Relaxed structures: AuBF5

In AuBF5, every B atom was replaced by Al, Ga or In. Each began in the structure of AuBF5, and the atoms and the lattice relaxed within its symmetry.

AuBF5 (P4/n), unstable to distortion according to a learned potential, relaxed in rVV10:
{"group": "P4/n", "origin": 2, "cell": {"a": 6.712, "c": 4.135}, "sites": [["Au", "2c", 0.25, 0.25, 0.8298], ["B", "2a", 0.25, 0.75, 0], ["F", "2c", 0.25, 0.25, 0.3299], ["F", "8g", 0.1031, 0.6581, 0.1977]]}

AuBF5 (P4/n), unstable to distortion according to a learned potential, relaxed in HSE06+D3(BJ):
{"group": "P4/n", "origin": 2, "cell": {"a": 6.743, "c": 4.06}, "sites": [["Au", "2c", 0.25, 0.25, 0.8183], ["B", "2a", 0.25, 0.75, 0], ["F", "2c", 0.25, 0.25, 0.3184], ["F", "8g", 0.1002, 0.6697, 0.1969]]}

AuAlF5 (P4/n), unstable to distortion according to a learned potential, relaxed in rVV10:
{"group": "P4/n", "origin": 2, "cell": {"a": 7.022, "c": 4.159}, "sites": [["Al", "2a", 0.25, 0.75, 0], ["Au", "2c", 0.25, 0.25, 0.7305], ["F", "2c", 0.25, 0.25, 0.2317], ["F", "8g", 0.0781, 0.6486, 0.2349]]}

AuAlF5 (P4/n), unstable to distortion according to a learned potential, relaxed in HSE06+D3(BJ):
{"group": "P4/n", "origin": 2, "cell": {"a": 7.124, "c": 4.079}, "sites": [["Al", "2a", 0.25, 0.75, 0], ["Au", "2c", 0.25, 0.25, 0.7424], ["F", "2c", 0.25, 0.25, 0.2433], ["F", "8g", 0.0735, 0.6655, 0.231]]}

AuGaF5 (P4/n), unstable to distortion according to a learned potential, relaxed in rVV10:
{"group": "P4/n", "origin": 2, "cell": {"a": 7.041, "c": 4.157}, "sites": [["Au", "2c", 0.25, 0.25, 0.708], ["F", "2c", 0.25, 0.25, 0.2092], ["F", "8g", 0.0725, 0.6365, 0.2521], ["Ga", "2a", 0.25, 0.75, 0]]}

AuGaF5 (P4/n), unstable to distortion according to a learned potential, relaxed in HSE06+D3(BJ):
{"group": "P4/n", "origin": 2, "cell": {"a": 7.196, "c": 4.075}, "sites": [["Au", "2c", 0.25, 0.25, 0.7309], ["F", "2c", 0.25, 0.25, 0.2317], ["F", "8g", 0.0673, 0.657, 0.2442], ["Ga", "2a", 0.25, 0.75, 0]]}

AuInF5 (P4/n), unstable to distortion according to a learned potential, relaxed in rVV10:
{"group": "P4/n", "origin": 2, "cell": {"a": 7.186, "c": 4.188}, "sites": [["Au", "2c", 0.25, 0.25, 0.6609], ["F", "2c", 0.25, 0.25, 0.1625], ["F", "8g", 0.0578, 0.8722, 0.2851], ["In", "2a", 0.25, 0.75, 0]]}

AuInF5 (P4/n), unstable to distortion according to a learned potential, relaxed in HSE06+D3(BJ):
{"group": "P4/n", "origin": 2, "cell": {"a": 7.384, "c": 4.081}, "sites": [["Au", "2c", 0.25, 0.25, 0.6871], ["F", "2c", 0.25, 0.25, 0.1882], ["F", "8g", 0.0533, 0.8498, 0.2776], ["In", "2a", 0.25, 0.75, 0]]}
